Relaxed point defects in RbCu2TaSe2Te2 (Ama2)

Each is one defect in a periodic cell, named by the atoms that it adds and removes. Nearby atoms may have rearranged, and its site needn't be the most stable one. Unless it was free, the lattice is the bulk crystal's, which may come from another functional.

Te in place of one Rb atom (Cu12Rb5Se12Ta6Te13, charge +3), loosely relaxed in r2SCAN+rVV10:
48
Lattice="-8.0594 0 5.8209 0 9.6513 -2.9104 -8.0594 0 -11.6417" pbc="T T T"
Cu -8.132 9.455 -13.207
Se -9.599 3.899 -11.551
Te -8.105 7.505 -11.504
Ta -10.047 1.94 -10.257
Cu -5.88 7.716 -10.204
Te -6.621 3.625 -10.047
Te -12.252 2.182 -8.895
Se -5.279 5.785 -8.863
Rb -10.439 5.885 -8.782
Se -14.197 9.526 -8.78
Se -14.121 5.622 -8.729
Te -7.983 1.645 -8.497
Ta -5.944 7.615 -7.376
Cu -8.09 9.635 -7.405
Cu -10.239 2.067 -7.319
Ta -14.08 7.536 -7.343
Te -8.138 7.448 -6.001
Se -10.124 0.065 -5.913
Se -10.264 3.977 -5.85
Te -11.88 7.672 -5.898
Se -6.01 0.013 -5.788
Te -3.88 7.665 -5.789
Rb -5.782 3.783 -5.74
Cu -12.176 0.033 -4.55
Ta -10.142 2.053 -4.48
Cu -4.015 0.108 -4.362
Cu -6.076 7.635 -4.433
Te -8.016 2.072 -2.962
Se -6.095 5.699 -2.973
Rb -9.773 6.001 -2.954
Se -6.08 9.62 -2.984
Te -12.351 2.017 -2.948
Te -4.094 2.178 -2.797
Rb -1.928 5.92 -2.828
Ta -6.079 7.621 -1.562
Cu -1.884 2.04 -1.456
Cu -10.131 2.136 -1.487
Se -2.029 0 -0.08
Se -10.1 4.068 -0.05
Te -3.922 7.567 -0.058
Se -10.132 0.155 -0.035
Rb -6.28 3.781 -0.05
Te -8.203 7.62 -0.009
Cu -4.065 0.004 1.32
Cu -8.085 0.045 1.358
Ta -10.067 2.148 1.401
Cu -6.058 7.541 1.411
Te -7.894 2.141 2.855

Te in place of one Rb atom (Cu12Rb5Se12Ta6Te13, charge -1), loosely relaxed in r2SCAN+rVV10:
48
Lattice="-8.0594 0 5.8209 0 9.6513 -2.9104 -8.0594 0 -11.6417" pbc="T T T"
Te -8.233 7.8 -11.394
Cu -8.029 0.04 -10.158
Ta -10.08 2.092 -10.205
Cu -6.048 7.738 -10.088
Se -13.236 5.768 -8.944
Te -7.914 2.218 -8.756
Se -6.018 5.7 -8.711
Te -12.185 2.112 -8.625
Rb -9.739 5.876 -8.641
Se -14.127 9.537 -8.648
Se -6.056 9.634 -8.601
Cu -9.997 2.001 -7.251
Te -15.031 4.906 -7.264
Ta -14.159 7.5 -7.179
Ta -6.038 7.579 -7.248
Cu -8.083 9.595 -7.232
Cu -4.047 9.643 -7.239
Se -10.075 0.034 -5.761
Se -9.888 3.964 -5.787
Te -3.879 7.54 -5.751
Rb -6.104 3.651 -5.742
Te -8.169 7.499 -5.704
Te -11.995 7.629 -5.705
Cu -12.118 0.011 -4.37
Ta -10.038 2.055 -4.373
Cu -6.001 7.592 -4.318
Te -12.21 2.182 -2.923
Se -5.927 5.614 -2.876
Rb -10.296 5.865 -2.85
Se -10.151 9.625 -2.898
Se -6.066 9.552 -2.852
Te -7.93 2.033 -2.807
Te -4.133 2.103 -2.841
Rb -2.241 5.969 -2.832
Ta -6.004 7.536 -1.461
Cu -8.136 9.453 -1.507
Cu -10.117 1.967 -1.435
Cu -1.991 2 -1.42
Se -2.078 4.001 -0.011
Se -2.004 0.054 0.068
Rb -6.157 3.653 0.139
Se -9.991 3.91 0.056
Te -8.152 7.376 0.054
Te -3.876 7.623 0.057
Cu -4.043 0.045 1.454
Ta -10.055 1.964 1.451
Cu -6.036 7.649 1.471
Te -7.926 1.824 2.958

Te in place of one Rb atom (Cu12Rb5Se12Ta6Te13, charge -3), loosely relaxed in r2SCAN+rVV10:
48
Lattice="-8.0594 0 5.8209 0 9.6513 -2.9104 -8.0594 0 -11.6417" pbc="T T T"
Te -8.097 7.837 -11.581
Cu -8.212 0.262 -10.168
Ta -10.294 2.145 -10.22
Cu -5.949 7.591 -10.147
Se -13.301 5.552 -9.169
Te -8.058 2.454 -8.866
Rb -9.707 5.966 -8.865
Se -5.987 9.602 -8.711
Se -5.753 5.672 -8.606
Te -12.316 2.002 -8.54
Se -14.175 9.229 -8.416
Cu -8.054 9.586 -7.377
Cu -10.05 2.024 -7.285
Ta -5.941 7.606 -7.268
Ta -13.902 6.881 -7.222
Cu -12.093 9.482 -7.242
Te -14.695 4.555 -6.052
Se -10.08 0.01 -5.834
Rb -6.292 3.656 -5.793
Se -10.027 3.942 -5.759
Te -8.154 7.478 -5.85
Te -11.788 7.434 -5.719
Te -3.871 7.646 -5.64
Ta -10.114 1.99 -4.399
Cu -4.031 0.043 -4.342
Cu -6.096 7.662 -4.335
Te -4.219 2.213 -2.979
Te -12.272 2.007 -2.917
Te -7.974 1.982 -2.871
Se -6.208 5.683 -2.891
Se -6.149 9.642 -2.879
Rb -10.086 5.971 -2.81
Rb -1.423 5.85 -2.659
Cu -10.141 1.971 -1.455
Cu -2.138 2.117 -1.461
Ta -6.078 7.621 -1.48
Te -3.872 7.602 -0.113
Se -2.085 0.146 -0.006
Rb -6.162 3.561 0.008
Se -9.989 3.992 -0.037
Se -2.598 4.022 -0.011
Se -10.084 0.056 0.078
Te -8.142 7.614 0.14
Cu -4.098 0.052 1.386
Ta -10.068 2.103 1.43
Cu -8.088 0.068 1.539
Cu -5.917 7.619 1.482
Te -7.979 2.21 3.034

Te in place of one Rb atom (Cu12Rb5Se12Ta6Te13, charge -2, atomic moments summing to 0.6 μB), loosely relaxed in r2SCAN+rVV10:
48
Lattice="-8.0594 0 5.8209 0 9.6513 -2.9104 -8.0594 0 -11.6417" pbc="T T T"
Te -8.108 7.915 -11.409
Cu -8.053 0.083 -10.284
Ta -10.236 2.014 -10.2
Cu -5.926 7.734 -10.121
Te -7.956 2.299 -8.915
Se -13.067 5.703 -8.915
Rb -9.632 5.857 -8.802
Se -5.891 5.715 -8.712
Se -14.078 9.472 -8.642
Se -6 9.644 -8.63
Te -12.234 1.923 -8.51
Cu -9.947 1.982 -7.286
Ta -13.995 7.312 -7.306
Ta -5.982 7.601 -7.269
Cu -12.079 9.629 -7.269
Cu -8.047 9.612 -7.26
Te -15.507 5.071 -6.737
Se -10.029 0.03 -5.775
Rb -6.195 3.66 -5.814
Se -9.909 3.953 -5.822
Te -8.142 7.493 -5.769
Te -11.883 7.556 -5.741
Te -3.859 7.589 -5.718
Cu -3.982 0.001 -4.368
Ta -10.033 2.049 -4.392
Cu -6.024 7.616 -4.314
Te -12.204 2.138 -2.922
Te -4.169 2.14 -2.946
Se -6.107 5.625 -2.886
Rb -2.323 5.862 -2.865
Te -7.925 2.036 -2.814
Rb -10.154 5.93 -2.837
Se -6.118 9.578 -2.833
Ta -6.048 7.548 -1.453
Cu -4.076 9.609 -1.481
Cu -10.105 1.96 -1.432
Cu -2.115 2.005 -1.419
Cu -8.078 9.598 -1.332
Te -3.843 7.51 -0.066
Se -2.065 0.013 0.015
Se -9.931 3.937 0.011
Se -2.608 3.887 0.048
Se -10.043 0 0.052
Rb -6.155 3.671 0.226
Te -8.109 7.48 0.183
Ta -10.014 2.023 1.456
Cu -5.869 7.565 1.483
Te -7.954 2.082 3.087

Te in place of one Cu atom (Cu11Rb6Se12Ta6Te13, charge +1), loosely relaxed in r2SCAN+rVV10:
48
Lattice="-8.0594 0 5.8209 0 9.6513 -2.9104 -8.0594 0 -11.6417" pbc="T T T"
Te -8.137 8.831 -11.715
Te -7.875 6.088 -11.178
Ta -10.138 2.118 -10.355
Cu -6.173 7.847 -10.217
Te -7.941 2.32 -8.896
Te -12.215 2.077 -8.781
Se -14.221 5.694 -8.78
Se -5.741 5.832 -8.794
Rb -10.519 5.935 -8.673
Se -14.058 9.59 -8.75
Cu -12.085 9.647 -7.377
Cu -10.053 2.13 -7.349
Ta -14.191 7.616 -7.32
Ta -5.984 7.701 -7.318
Se -10.063 0.116 -5.867
Rb -13.653 3.48 -5.879
Rb -6.234 3.825 -5.856
Te -8.176 7.53 -5.899
Se -6.034 0.07 -5.799
Se -10.081 4.037 -5.825
Te -12.021 7.595 -5.832
Te -3.882 7.687 -5.795
Cu -3.977 0.094 -4.471
Cu -8.084 0.025 -4.435
Ta -10.068 2.095 -4.424
Cu -6.059 7.69 -4.408
Te -4.179 2.245 -3.05
Se -6.082 5.72 -2.969
Rb -2.111 5.995 -2.979
Te -12.187 2.068 -2.864
Te -7.91 2.116 -2.935
Rb -9.945 6.052 -2.888
Se -6.063 9.642 -2.927
Cu -2.1 2.042 -1.551
Cu -10.021 2.036 -1.495
Ta -6.037 7.626 -1.527
Se -2.327 4.015 -0.164
Se -2.021 0.117 -0.057
Se -9.961 4.037 -0.092
Te -3.851 7.562 -0.073
Se -10.024 0.089 -0.012
Rb -6.159 3.738 0.01
Te -8.123 7.606 0.051
Cu -4.011 0.002 1.327
Ta -10.03 2.137 1.346
Cu -8.042 0.037 1.435
Cu -5.93 7.652 1.463
Te -7.952 2.131 2.953

Te in place of one Ta atom (Cu12Rb6Se12Ta5Te13, charge +1), loosely relaxed in r2SCAN+rVV10:
48
Lattice="-8.0594 0 5.8209 0 9.6513 -2.9104 -8.0594 0 -11.6417" pbc="T T T"
Cu -8.051 9.614 -13.17
Te -8.151 7.506 -11.694
Ta -10.076 2.065 -10.248
Cu -6.108 7.603 -10.067
Se -6.294 5.429 -8.904
Te -12.206 2.075 -8.725
Te -7.919 2.068 -8.75
Se -13.879 5.666 -8.712
Rb -10.012 5.977 -8.702
Se -14.067 9.574 -8.721
Cu -8.047 9.626 -7.397
Cu -10.052 2.045 -7.304
Te -5.963 7.47 -7.302
Ta -14.017 7.58 -7.309
Se -6.089 0.155 -5.994
Rb -14 3.603 -5.872
Se -10.1 0.076 -5.837
Rb -6.132 3.738 -5.791
Se -9.994 4.005 -5.844
Te -8.387 7.598 -5.8
Te -11.963 7.696 -5.635
Te -3.783 7.801 -5.517
Cu -12.083 0.034 -4.374
Cu -4.166 0.023 -4.429
Ta -10.044 2.086 -4.427
Cu -6.153 7.681 -4.385
Te -7.903 2.042 -2.915
Te -12.162 2.163 -2.903
Te -4.162 2.21 -2.94
Se -6.165 5.687 -2.949
Rb -2.072 5.852 -2.874
Se -6.084 9.599 -2.859
Rb -10.07 5.936 -2.804
Cu -10.02 1.963 -1.463
Cu -2.034 2.024 -1.478
Ta -6.063 7.565 -1.49
Cu -8.103 9.591 -1.461
Cu -4.032 9.629 -1.5
Se -10.132 0.024 0.045
Se -2.019 0.046 0.003
Rb -6.081 3.676 0.04
Se -9.955 3.952 -0.047
Se -2.015 3.978 -0.016
Te -3.882 7.515 -0.028
Te -8.16 7.522 0.097
Ta -10.062 2.065 1.406
Cu -5.972 7.597 1.462
Te -7.94 2.044 2.944

Te in place of one Ta atom (Cu12Rb6Se12Ta5Te13, charge -1), loosely relaxed in r2SCAN+rVV10:
48
Lattice="-8.0594 0 5.8209 0 9.6513 -2.9104 -8.0594 0 -11.6417" pbc="T T T"
Te -8.19 7.591 -11.601
Cu -8.057 0.02 -10.222
Ta -10.079 2.1 -10.231
Cu -6.061 7.678 -10.092
Se -6.122 5.497 -8.891
Te -12.209 2.122 -8.704
Te -7.939 2.131 -8.729
Se -14.204 5.659 -8.743
Se -14.103 9.602 -8.716
Rb -9.807 5.986 -8.622
Cu -10.064 1.999 -7.272
Ta -14.139 7.582 -7.324
Cu -12.08 9.628 -7.307
Cu -7.978 9.63 -7.328
Te -6.048 7.578 -7.235
Se -6.057 0.226 -6
Se -10.053 0.039 -5.795
Rb -14.004 3.635 -5.83
Rb -6.187 3.804 -5.792
Se -10.118 3.974 -5.818
Te -12.013 7.513 -5.814
Te -3.695 7.754 -5.59
Te -8.37 7.655 -5.544
Cu -4.111 0.044 -4.453
Ta -10.065 2.053 -4.399
Cu -6.016 7.687 -4.392
Te -12.184 2.068 -2.859
Te -7.906 2.124 -2.919
Te -4.153 2.186 -2.929
Se -5.905 5.7 -2.926
Se -6.025 9.628 -2.859
Rb -10.426 5.926 -2.809
Rb -2.028 5.945 -2.84
Cu -10.015 2.006 -1.457
Cu -2.037 2.051 -1.459
Ta -5.996 7.596 -1.488
Cu -8.062 9.631 -1.486
Se -10.081 0.066 0.027
Se -2.017 0.084 0.021
Rb -6.086 3.7 0.034
Se -9.956 3.983 -0.016
Se -2.033 4.022 -0.003
Te -8.168 7.493 -0.021
Te -3.888 7.569 0.08
Ta -10.048 2.078 1.417
Cu -4.015 0.009 1.454
Cu -6.066 7.634 1.458
Te -7.927 2.063 2.962

Te in place of one Ta atom (Cu12Rb6Se12Ta5Te13, charge -3), loosely relaxed in r2SCAN+rVV10:
48
Lattice="-8.0594 0 5.8209 0 9.6513 -2.9104 -8.0594 0 -11.6417" pbc="T T T"
Te -8.19 7.653 -11.664
Cu -8.055 0.073 -10.278
Ta -10.057 2.146 -10.258
Cu -6.039 7.612 -10.202
Se -6.082 5.376 -9.227
Te -12.2 2.153 -8.757
Te -7.941 2.153 -8.754
Se -14.293 5.679 -8.807
Se -6.052 9.548 -8.761
Se -14.107 9.639 -8.783
Rb -9.496 6.073 -8.592
Ta -14.167 7.61 -7.393
Cu -12.053 9.612 -7.409
Cu -10.065 2.017 -7.295
Cu -7.973 9.64 -7.297
Te -6.039 6.481 -6.75
Rb -13.933 3.554 -5.977
Te -12.019 7.492 -5.948
Se -10.003 0.053 -5.837
Rb -6.075 3.178 -5.752
Se -10.089 3.989 -5.831
Te -3.739 7.818 -5.558
Te -8.347 7.734 -5.487
Cu -4.124 0.065 -4.416
Ta -10.056 2.053 -4.42
Cu -6.02 7.766 -4.308
Te -12.197 2.018 -2.93
Te -7.942 2.131 -2.88
Te -4.149 2.184 -2.875
Se -5.907 5.727 -2.887
Rb -2.113 5.983 -2.878
Rb -10.596 6.05 -2.86
Cu -10.078 2.014 -1.459
Cu -2.004 2.131 -1.466
Ta -5.997 7.631 -1.476
Te -8.205 7.517 -0.054
Se -10.114 0.09 0.04
Se -2.009 0.138 -0.027
Rb -6.132 3.727 -0.002
Se -10.091 4.009 -0.036
Se -1.982 4.093 -0.002
Se -6.024 0.031 0.075
Te -3.882 7.611 0.093
Cu -8.081 0.007 1.406
Cu -3.987 0.03 1.426
Ta -10.091 2.103 1.41
Cu -6.102 7.663 1.411
Te -7.928 2.117 2.91

Te in place of one Ta atom (Cu12Rb6Se12Ta5Te13, charge -2, atomic moments summing to 0.6 μB), loosely relaxed in r2SCAN+rVV10:
48
Lattice="-8.0594 0 5.8209 0 9.6513 -2.9104 -8.0594 0 -11.6417" pbc="T T T"
Te -8.198 7.644 -11.661
Cu -8.059 0.067 -10.275
Ta -10.068 2.141 -10.259
Cu -6.032 7.651 -10.214
Se -6.045 5.505 -9.108
Te -7.937 2.153 -8.762
Se -14.288 5.68 -8.799
Se -14.108 9.633 -8.771
Se -6.031 9.567 -8.815
Te -12.197 2.168 -8.734
Rb -9.579 6.051 -8.622
Ta -14.162 7.605 -7.382
Cu -12.048 9.615 -7.413
Cu -10.054 2.035 -7.296
Te -6.057 6.349 -6.623
Se -10.003 0.061 -5.851
Rb -13.973 3.602 -5.91
Te -11.997 7.495 -5.945
Se -10.071 3.995 -5.825
Rb -6.062 3.116 -5.723
Te -3.809 7.797 -5.672
Te -8.298 7.77 -5.6
Cu -7.928 0.006 -4.464
Cu -4.135 0.063 -4.475
Ta -10.049 2.051 -4.424
Cu -6.029 7.796 -4.267
Te -12.198 2.02 -2.935
Te -7.94 2.119 -2.883
Te -4.153 2.15 -2.874
Se -5.919 5.744 -2.892
Rb -10.49 6.025 -2.884
Rb -2.116 6.001 -2.89
Cu -10.081 2.013 -1.466
Cu -2.013 2.098 -1.468
Ta -6.003 7.64 -1.459
Se -10.096 0.078 0.02
Se -2.021 0.119 -0.01
Rb -6.122 3.734 0.003
Se -10.13 3.999 -0.031
Se -2.005 4.072 -0.022
Te -8.205 7.522 -0.042
Se -6.021 0.046 0.099
Te -3.886 7.602 0.099
Cu -8.083 0.01 1.416
Ta -10.097 2.088 1.407
Cu -6.098 7.665 1.421
Cu -3.991 0.036 1.459
Te -7.94 2.124 2.911

Rb in place of one Se atom (Cu12Rb7Se11Ta6Te12, charge +1), loosely relaxed in r2SCAN+rVV10:
48
Lattice="-8.0594 0 5.8209 0 9.6513 -2.9104 -8.0594 0 -11.6417" pbc="T T T"
Cu -8.129 9.342 -13.086
Se -9.446 3.891 -11.494
Te -8.064 7.357 -11.389
Ta -9.893 1.92 -10.209
Cu -5.928 7.518 -9.983
Te -12.172 2.191 -8.956
Rb -7.286 4.852 -8.781
Se -14.195 5.653 -8.774
Rb -10.732 5.945 -8.82
Se -14.153 9.526 -8.631
Te -7.988 1.556 -8.444
Ta -5.966 8.02 -7.506
Cu -10.232 1.944 -7.272
Ta -14.105 7.502 -7.259
Te -8.139 7.421 -6.141
Rb -13.84 3.437 -6.024
Te -3.881 7.543 -5.994
Se -10.158 3.987 -5.927
Se -10.226 0.073 -5.699
Te -11.988 7.517 -5.693
Se -6.026 0.47 -5.649
Rb -5.502 3.863 -5.586
Cu -6.05 7.608 -4.523
Cu -8.161 0.119 -4.385
Ta -10.172 2.145 -4.405
Cu -3.956 0.24 -4.269
Cu -12.196 0.025 -4.24
Se -6.054 9.617 -3.069
Se -6.104 5.733 -2.977
Rb -9.794 6.048 -2.979
Se -1.953 9.624 -2.962
Te -12.318 2.246 -2.863
Te -8.031 2.219 -2.908
Rb -1.913 5.972 -2.762
Te -3.955 2.252 -2.662
Ta -6.053 7.664 -1.584
Cu -1.734 2.021 -1.403
Cu -10.15 2.187 -1.435
Te -3.898 7.644 -0.081
Se -10.11 0.208 0.017
Rb -6.229 3.791 -0.05
Se -9.985 4.122 0.044
Te -8.145 7.651 -0.009
Cu -4.042 0.046 1.236
Cu -8.04 0.051 1.308
Cu -6.006 7.653 1.431
Ta -9.979 2.186 1.459
Te -7.773 2.086 2.865

Rb in place of one Se atom (Cu12Rb7Se11Ta6Te12, charge +3), loosely relaxed in r2SCAN+rVV10:
48
Lattice="-8.0594 0 5.8209 0 9.6513 -2.9104 -8.0594 0 -11.6417" pbc="T T T"
Te -8.178 7.582 -11.516
Cu -6.049 8.655 -10.645
Ta -10.035 2.072 -10.284
Cu -7.998 0.032 -10.145
Te -12.186 2.09 -8.795
Rb -6.192 5.868 -8.799
Te -7.909 2.214 -8.714
Se -14.197 5.627 -8.724
Rb -10.595 5.8 -8.726
Se -14.131 9.557 -8.719
Cu -3.747 9.452 -7.409
Cu -8.328 9.561 -7.407
Cu -10.071 2.065 -7.323
Ta -14.135 7.553 -7.315
Ta -6.039 9.156 -6.19
Rb -14.177 3.443 -5.978
Te -4.066 7.292 -6.049
Te -8.091 7.411 -5.959
Se -10.237 0.091 -5.864
Se -9.99 3.993 -5.825
Se -6.079 0.026 -5.672
Te -11.99 7.594 -5.736
Rb -5.989 3.568 -5.617
Cu -12.188 0.058 -4.354
Ta -10.11 2.078 -4.438
Cu -6.005 7.394 -4.279
Se -5.995 9.502 -2.997
Se -9.971 9.64 -3.028
Te -7.944 1.973 -2.858
Te -12.25 2.243 -2.924
Rb -9.603 5.868 -2.888
Rb -2.007 6.01 -2.914
Te -4.153 1.827 -2.825
Se -5.891 5.55 -2.826
Cu -8.019 9.569 -1.575
Cu -3.984 9.62 -1.554
Cu -1.951 1.884 -1.492
Cu -10.133 2 -1.492
Ta -6.002 7.534 -1.471
Se -1.981 3.927 -0.137
Se -1.924 0.006 0.043
Se -10.181 3.909 0.024
Te -8.161 7.529 0.013
Te -3.886 7.582 0.033
Rb -6.016 3.669 0.067
Ta -10.065 1.956 1.369
Cu -6.042 7.591 1.463
Te -7.92 2.016 2.84

Rb in place of one Se atom (Cu12Rb7Se11Ta6Te12, charge -1), loosely relaxed in r2SCAN+rVV10:
48
Lattice="-8.0594 0 5.8209 0 9.6513 -2.9104 -8.0594 0 -11.6417" pbc="T T T"
Te -8.213 7.819 -11.616
Cu -6.052 7.383 -10.372
Cu -8.074 0.206 -10.345
Ta -10.278 2.114 -10.346
Te -8.02 2.506 -9.075
Se -14.271 5.755 -8.711
Se -5.939 5.805 -8.651
Rb -9.707 6.043 -8.697
Te -12.252 2.029 -8.63
Cu -9.988 2.062 -7.383
Ta -14.147 7.723 -7.358
Cu -4.069 9.348 -7.448
Cu -8.075 9.292 -7.325
Ta -6.021 7.656 -7.085
Rb -6.267 0.798 -6.661
Se -9.97 0.028 -5.892
Se -14.097 0.064 -5.87
Se -9.841 3.985 -5.888
Te -11.966 7.632 -5.886
Rb -13.734 3.874 -5.841
Rb -5.983 4.155 -5.628
Te -8.234 7.336 -5.515
Te -3.865 7.416 -5.48
Cu -12.057 0.095 -4.508
Ta -9.963 2.046 -4.496
Cu -6.063 7.458 -4.207
Te -4.266 1.882 -3.175
Te -7.828 1.8 -3.014
Te -12.101 2.252 -2.999
Se -10.091 9.634 -2.935
Rb -1.938 5.896 -2.838
Rb -10.278 6.039 -2.786
Se -6.049 9.518 -2.835
Se -6.103 5.558 -2.661
Cu -2.238 1.974 -1.564
Cu -9.962 1.939 -1.539
Cu -8.074 9.648 -1.47
Ta -6.073 7.55 -1.372
Cu -4.045 9.583 -1.42
Se -2.585 3.953 -0.163
Se -9.964 3.919 -0.094
Se -2.1 0.051 -0.009
Rb -6.217 3.523 0.098
Te -3.909 7.519 0.124
Te -8.244 7.593 0.091
Ta -10.059 2.013 1.348
Cu -6.09 7.704 1.473
Te -8.023 2.094 3.018

Rb in place of one Se atom (Cu12Rb7Se11Ta6Te12, charge +2, atomic moments summing to 0.7 μB), loosely relaxed in r2SCAN+rVV10:
48
Lattice="-8.0594 0 5.8209 0 9.6513 -2.9104 -8.0594 0 -11.6417" pbc="T T T"
Te -8.175 7.57 -11.511
Cu -6.045 8.657 -10.629
Ta -10.044 2.074 -10.282
Cu -8.01 0.019 -10.146
Te -12.204 2.091 -8.782
Te -7.916 2.203 -8.706
Se -14.166 5.621 -8.726
Rb -10.526 5.848 -8.714
Rb -6.12 5.951 -8.726
Se -14.14 9.553 -8.722
Cu -3.746 9.431 -7.395
Cu -8.343 9.507 -7.404
Cu -10.08 2.055 -7.322
Ta -14.132 7.55 -7.313
Ta -6.048 9.17 -6.198
Rb -14.171 3.463 -5.983
Te -8.094 7.333 -5.991
Te -4.038 7.256 -6.043
Se -10.239 0.071 -5.868
Se -10.029 3.991 -5.835
Se -6.068 0.114 -5.697
Te -11.989 7.603 -5.731
Rb -5.981 3.633 -5.627
Cu -12.192 0.056 -4.365
Ta -10.128 2.07 -4.443
Cu -6.011 7.372 -4.303
Se -6.001 9.478 -3
Se -9.97 9.632 -3.016
Te -7.964 1.96 -2.881
Te -12.272 2.223 -2.908
Rb -9.643 5.914 -2.9
Rb -2.053 6.018 -2.943
Te -4.129 1.855 -2.843
Se -5.916 5.54 -2.819
Cu -8.017 9.561 -1.568
Cu -1.942 1.893 -1.489
Cu -10.138 1.988 -1.495
Ta -6 7.526 -1.469
Cu -3.997 9.624 -1.548
Se -1.977 3.938 -0.129
Se -1.937 0.008 0.042
Rb -6.041 3.636 0.048
Se -10.152 3.909 0.004
Te -8.162 7.524 0.027
Te -3.865 7.592 0.052
Ta -10.051 1.963 1.368
Cu -6.03 7.588 1.462
Te -7.897 2.004 2.854

Rb in place of one Te atom (Cu12Rb7Se12Ta6Te11, charge +1), loosely relaxed in r2SCAN+rVV10:
48
Lattice="-8.0594 0 5.8209 0 9.6513 -2.9104 -8.0594 0 -11.6417" pbc="T T T"
Se -9.377 3.812 -11.581
Te -8.225 7.815 -11.558
Ta -10.013 1.777 -10.514
Cu -8.046 0.197 -10.167
Cu -6.05 7.642 -10.188
Te -12.149 2.152 -8.982
Se -6.061 5.621 -8.785
Rb -10.408 5.885 -8.835
Se -14.238 5.746 -8.738
Se -10.108 9.618 -8.665
Se -5.998 9.588 -8.671
Rb -7.529 2.261 -7.69
Ta -6.058 7.537 -7.341
Ta -14.162 7.65 -7.294
Cu -8.042 9.621 -7.3
Cu -10.706 1.858 -7.019
Rb -13.891 3.682 -5.904
Se -10.146 3.894 -5.91
Te -8.24 7.463 -5.889
Te -11.996 7.521 -5.813
Te -3.948 7.547 -5.783
Se -14.155 0.041 -5.748
Rb -5.296 4.088 -5.667
Cu -12.123 0.003 -4.364
Cu -3.997 0.022 -4.361
Ta -10.056 2.028 -4.392
Cu -6.139 7.588 -4.405
Se -2.187 9.584 -3.236
Te -7.881 2.11 -2.96
Se -6.148 9.562 -2.986
Te -12.177 2.108 -2.851
Te -4.066 2.184 -2.899
Se -6.231 5.653 -2.906
Rb -10.016 6.001 -2.902
Rb -1.888 5.9 -2.74
Cu -4.113 9.612 -1.682
Cu -1.87 2.051 -1.584
Cu -9.999 2.037 -1.472
Ta -6.135 7.591 -1.52
Cu -8.112 9.6 -1.538
Te -3.963 7.589 -0.052
Se -10.098 0.061 -0.021
Rb -6.186 3.749 0.016
Se -9.881 4.013 -0.037
Te -8.219 7.576 0.059
Ta -9.996 2.077 1.374
Cu -6.066 7.735 1.465
Te -7.821 2.045 2.826

Rb in place of one Te atom (Cu12Rb7Se12Ta6Te11, charge +3), loosely relaxed in r2SCAN+rVV10:
48
Lattice="-8.0594 0 5.8209 0 9.6513 -2.9104 -8.0594 0 -11.6417" pbc="T T T"
Cu -8.258 9.377 -13.609
Te -8.281 7.822 -11.623
Se -9.17 3.61 -11.339
Ta -10.029 1.631 -10.379
Cu -6.121 7.751 -10.198
Te -12.219 2.188 -9.065
Se -6.183 5.688 -8.852
Rb -10.249 5.996 -8.797
Se -14.126 5.804 -8.695
Se -6.033 9.63 -8.628
Rb -7.41 1.971 -7.972
Ta -6.119 7.549 -7.338
Ta -14.103 7.73 -7.296
Cu -8.098 9.624 -7.296
Cu -10.618 1.889 -7.186
Se -9.969 3.898 -6.07
Rb -13.678 3.841 -5.918
Te -8.263 7.483 -5.856
Se -10.14 0.006 -5.811
Se -14.142 0.093 -5.836
Te -3.99 7.479 -5.806
Te -12.009 7.71 -5.75
Rb -5.488 3.994 -5.659
Ta -10.003 2.086 -4.485
Cu -12.139 0.142 -4.377
Cu -6.151 7.575 -4.386
Cu -4.041 0.016 -4.286
Se -2.273 9.529 -3.243
Te -7.892 2.104 -2.963
Se -6.207 9.552 -2.959
Te -12.108 2.283 -2.929
Se -6.212 5.648 -2.896
Rb -10.055 5.955 -2.912
Te -4.085 2.166 -2.772
Rb -2.087 5.765 -2.698
Cu -4.19 9.596 -1.647
Cu -10.001 2.031 -1.466
Ta -6.182 7.574 -1.505
Cu -8.17 9.597 -1.486
Cu -1.887 2.054 -1.438
Se -10.158 0.071 0.022
Rb -6.376 3.811 0.029
Se -10 3.987 -0.004
Te -4.018 7.595 -0.008
Te -8.278 7.529 0.07
Ta -10.063 2.073 1.42
Cu -6.134 7.745 1.484
Te -7.885 2.051 2.883

Rb in place of one Te atom (Cu12Rb7Se12Ta6Te11, charge -1), loosely relaxed in r2SCAN+rVV10:
48
Lattice="-8.0594 0 5.8209 0 9.6513 -2.9104 -8.0594 0 -11.6417" pbc="T T T"
Te -8.173 7.867 -11.586
Se -9.556 3.791 -11.44
Cu -8.067 0.187 -10.295
Ta -10.1 1.801 -10.184
Cu -6.01 7.642 -10.208
Te -12.465 2.116 -8.861
Se -6.051 5.632 -8.79
Rb -10.339 5.887 -8.82
Se -14.217 5.728 -8.719
Se -5.962 9.577 -8.661
Rb -7.251 2.075 -7.884
Cu -10.215 2.044 -7.534
Cu -8.076 9.61 -7.394
Ta -6.045 7.536 -7.334
Ta -14.109 7.663 -7.311
Se -9.695 3.906 -6.083
Se -10.034 0.13 -5.995
Rb -14.029 3.652 -5.898
Te -8.242 7.5 -5.923
Se -14.127 0.042 -5.783
Te -11.932 7.626 -5.839
Te -3.958 7.521 -5.734
Rb -5.434 4.014 -5.628
Cu -12.024 0.071 -4.494
Ta -9.941 2.095 -4.53
Cu -6.174 7.58 -4.392
Cu -4.03 0.019 -4.284
Te -12.071 2.265 -3.016
Se -6.213 9.546 -2.953
Se -2.232 9.518 -3.006
Te -7.868 2.042 -2.933
Se -6.317 5.634 -2.9
Rb -10.051 5.93 -2.946
Te -4.126 2.159 -2.801
Rb -1.809 5.886 -2.648
Cu -10.003 2.048 -1.465
Ta -6.192 7.57 -1.505
Cu -8.169 9.615 -1.491
Cu -1.98 1.94 -1.39
Te -4.008 7.542 -0.062
Se -10.154 0.077 0.018
Se -9.959 4.011 0.011
Rb -6.192 3.696 0.054
Te -8.269 7.579 0.093
Cu -4.216 0.008 1.306
Ta -10.081 2.08 1.443
Cu -6.086 7.705 1.465
Te -7.957 2.033 2.94
